Relaxed structures: R-3m NaYS2(10-14) on F-43m GaAs(110)

3 cells of NaYS2(10-14) on 4 of GaAs(110), with [20-2-1] along [1-10]; the film is strained by +0.0% and −4.9% in the plane and +1.1% along its normal. The learned potential PET-MAD placed the film on the substrate, for up to three pairs of terminations. DFT then relaxed up to 6 Å on each side of the interface, with the rest of the substrate held and the rest of the film rigid, and the same atoms of each slab alone.

The interface (48 As, 48 Ga, 21 Na, 42 S and 21 Y atoms), relaxed in r2SCAN+rVV10:
180
Lattice="7.9899 0 0 0 11.2994 0 0 0 56" pbc="T T F"
As 3.987 1.229 6.83
As 7.982 1.229 6.83
As 3.987 6.878 6.83
As 7.982 6.878 6.83
Ga 1.99 2.421 7.499
Ga 5.985 2.421 7.499
Ga 1.99 8.071 7.499
Ga 5.985 8.071 7.499
Ga 3.994 0.015 8.984
Ga 7.989 0.015 8.984
Ga 3.994 5.665 8.984
Ga 7.989 5.665 8.984
As 1.995 4.246 9.084
As 5.99 4.246 9.084
As 1.995 9.896 9.084
As 5.99 9.896 9.084
As 3.994 1.387 11.05
As 7.989 1.387 11.05
As 3.994 7.037 11.05
As 7.989 7.037 11.05
Ga 1.997 2.811 11.081
Ga 5.992 2.811 11.081
Ga 1.997 8.46 11.081
Ga 5.992 8.46 11.081
Ga 0 0 13.063
Ga 3.995 0 13.063
As 1.998 4.237 13.063
As 5.992 4.237 13.063
Ga 0 5.65 13.063
Ga 3.995 5.65 13.063
As 1.998 9.887 13.063
As 5.992 9.887 13.063
As 0 1.412 15.06
As 3.995 1.412 15.06
Ga 1.998 2.825 15.06
Ga 5.992 2.825 15.06
As 0 7.062 15.06
As 3.995 7.062 15.06
Ga 1.998 8.475 15.06
Ga 5.992 8.475 15.06
Ga 0 0 17.058
Ga 3.995 0 17.058
As 1.998 4.237 17.058
As 5.992 4.237 17.058
Ga 0 5.65 17.058
Ga 3.995 5.65 17.058
As 1.998 9.887 17.058
As 5.992 9.887 17.058
As 0 1.412 19.055
As 3.995 1.412 19.055
Ga 1.998 2.825 19.055
Ga 5.992 2.825 19.055
As 0 7.062 19.055
As 3.995 7.062 19.055
Ga 1.998 8.475 19.055
Ga 5.992 8.475 19.055
Ga 0 0 21.053
Ga 3.995 0 21.053
As 1.998 4.237 21.053
As 5.992 4.237 21.053
Ga 0 5.65 21.053
Ga 3.995 5.65 21.053
As 1.998 9.887 21.053
As 5.992 9.887 21.053
As 0 1.412 23.05
As 3.995 1.412 23.05
Ga 1.998 2.825 23.05
Ga 5.992 2.825 23.05
As 0 7.062 23.05
As 3.995 7.062 23.05
Ga 1.998 8.475 23.05
Ga 5.992 8.475 23.05
As 2.001 4.268 25.024
As 5.988 4.272 25.02
Ga 7.987 11.239 25.003
Ga 3.997 11.281 25.039
Ga 3.995 5.697 25.105
Ga 7.988 5.678 25.051
As 2.014 9.849 25.069
As 5.974 9.852 25.056
As 7.977 1.418 26.938
Ga 2.009 2.771 26.939
As 4.011 1.411 27.018
Ga 5.986 2.832 26.974
As 7.971 7.16 27.053
Ga 2.057 8.479 27.122
Ga 5.931 8.552 27.145
As 4.014 7.016 27.226
Ga 7.932 5.303 28.562
Ga 7.942 10.998 28.609
Ga 4.021 0.009 29.019
As 1.923 4.039 28.984
Ga 4.028 5.248 29.037
As 6.065 3.952 29.11
As 5.967 9.807 29.244
As 2.01 9.856 29.159
S 3.907 1.339 31.108
S 3.977 5.307 31.563
Y 2.052 3.304 31.782
Na 6.053 3.269 31.908
Na 6.049 7.176 31.915
S 0.169 1.397 31.998
S 0.182 5.257 32.042
Y 2.104 10.77 31.966
Na 6.027 10.827 32.036
Y 2.118 7.173 32.084
S 0.142 8.95 32.185
S 3.995 8.975 32.168
S 2.118 3.314 34.561
S 2.078 10.879 34.734
Y 0.161 1.44 34.758
Y 0.144 5.192 34.769
Na 4.155 5.213 34.809
S 2.077 7.059 34.769
Y 0.145 8.975 34.843
Na 4.131 1.424 34.918
S 6.194 3.308 34.875
S 6.217 7.071 34.931
Na 4.138 8.97 34.884
S 6.21 10.876 34.925
S 0.131 1.439 37.575
S 0.131 5.206 37.575
S 0.131 8.972 37.575
Na 2.199 3.318 37.662
Y 6.196 3.316 37.663
Na 2.199 7.084 37.662
Y 6.196 7.082 37.663
Y 6.196 10.849 37.663
Na 2.199 10.851 37.662
S 4.268 1.43 37.75
S 4.268 5.197 37.75
S 4.268 8.963 37.75
S 6.161 3.323 40.419
S 6.161 7.089 40.419
S 6.161 10.856 40.419
Na 0.239 1.435 40.506
Y 4.236 1.433 40.507
Na 0.239 5.201 40.506
Y 4.236 5.199 40.507
Na 0.239 8.968 40.506
Y 4.236 8.966 40.507
S 2.307 3.313 40.594
S 2.307 7.08 40.594
S 2.307 10.846 40.594
S 4.2 1.439 43.263
Na 6.268 3.318 43.35
S 4.2 5.206 43.263
Na 6.268 7.084 43.35
S 4.2 8.972 43.263
Na 6.268 10.851 43.35
S 0.347 1.43 43.438
Y 2.275 3.316 43.35
S 0.347 5.197 43.438
Y 2.275 7.082 43.35
S 0.347 8.963 43.438
Y 2.275 10.849 43.35
S 2.248 3.315 46.103
S 2.248 7.082 46.103
S 2.248 10.848 46.103
Y 0.337 1.431 46.209
Na 4.295 1.433 46.219
S 6.374 3.315 46.224
Y 0.337 5.197 46.209
Na 4.295 5.199 46.219
S 6.374 7.082 46.224
Y 0.337 8.964 46.209
Na 4.295 8.966 46.219
S 6.374 10.848 46.224
Y 6.246 3.314 48.879
Y 6.246 7.081 48.879
Y 6.246 10.847 48.879
S 0.217 1.431 48.952
Na 2.37 3.314 49.042
S 0.217 5.197 48.952
Na 2.37 7.08 49.042
S 0.217 8.963 48.952
Na 2.37 10.847 49.042
S 4.435 1.431 49.189
S 4.435 5.197 49.189
S 4.435 8.964 49.189

The strained slab of R-3m NaYS2(10-14) alone (21 Na, 42 S and 21 Y atoms), relaxed in r2SCAN+rVV10:
84
Lattice="7.9899 0 0 0 11.2994 0 0 0 30.72" pbc="T T F"
S 4.036 1.432 6.677
S 4.036 5.198 6.677
S 4.036 8.965 6.677
Na 6.093 3.317 6.822
Na 6.093 7.083 6.822
Na 6.093 10.85 6.822
S 0.262 1.431 6.913
S 0.262 5.198 6.913
S 0.262 8.964 6.913
Y 2.224 3.314 6.992
Y 2.224 7.081 6.992
Y 2.224 10.847 6.992
Na 4.169 1.432 9.648
S 2.093 3.315 9.646
Na 4.169 5.199 9.648
S 2.093 7.081 9.646
Na 4.169 8.965 9.648
S 2.093 10.848 9.646
Y 0.14 1.431 9.658
Y 0.14 5.197 9.658
Y 0.14 8.964 9.658
S 6.219 3.315 9.763
S 6.219 7.082 9.763
S 6.219 10.848 9.763
S 0.128 1.435 12.43
S 0.128 5.202 12.43
S 0.128 8.968 12.43
Na 2.196 3.314 12.516
Y 6.193 3.312 12.517
Na 2.196 7.08 12.516
Y 6.193 7.079 12.517
Na 2.196 10.847 12.516
Y 6.193 10.845 12.517
S 4.265 1.426 12.604
S 4.265 5.193 12.604
S 4.265 8.959 12.604
S 6.158 3.319 15.273
S 6.158 7.085 15.273
S 6.158 10.852 15.273
Na 0.236 1.431 15.36
Y 4.233 1.429 15.361
S 2.304 3.309 15.448
Na 0.236 5.197 15.36
Y 4.233 5.195 15.361
S 2.304 7.076 15.448
Na 0.236 8.964 15.36
Y 4.233 8.962 15.361
S 2.304 10.842 15.448
S 4.198 1.435 18.117
S 4.198 5.202 18.117
S 4.198 8.968 18.117
Y 2.272 3.312 18.205
Na 6.265 3.314 18.204
Y 2.272 7.079 18.205
Na 6.265 7.08 18.204
Y 2.272 10.845 18.205
Na 6.265 10.847 18.204
S 0.344 1.426 18.292
S 0.344 5.193 18.292
S 0.344 8.959 18.292
S 2.245 3.311 20.957
S 2.245 7.078 20.957
S 2.245 10.844 20.957
Y 0.334 1.427 21.063
Na 4.292 1.429 21.073
S 6.371 3.311 21.078
Y 0.334 5.193 21.063
Na 4.292 5.195 21.073
S 6.371 7.078 21.078
Y 0.334 8.96 21.063
Na 4.292 8.961 21.073
S 6.371 10.844 21.078
Y 6.243 3.31 23.733
Y 6.243 7.077 23.733
Y 6.243 10.843 23.733
S 0.214 1.427 23.806
S 0.214 5.193 23.806
S 0.214 8.959 23.806
Na 2.367 3.31 23.896
Na 2.367 7.076 23.896
Na 2.367 10.843 23.896
S 4.432 1.427 24.043
S 4.432 5.193 24.043
S 4.432 8.96 24.043
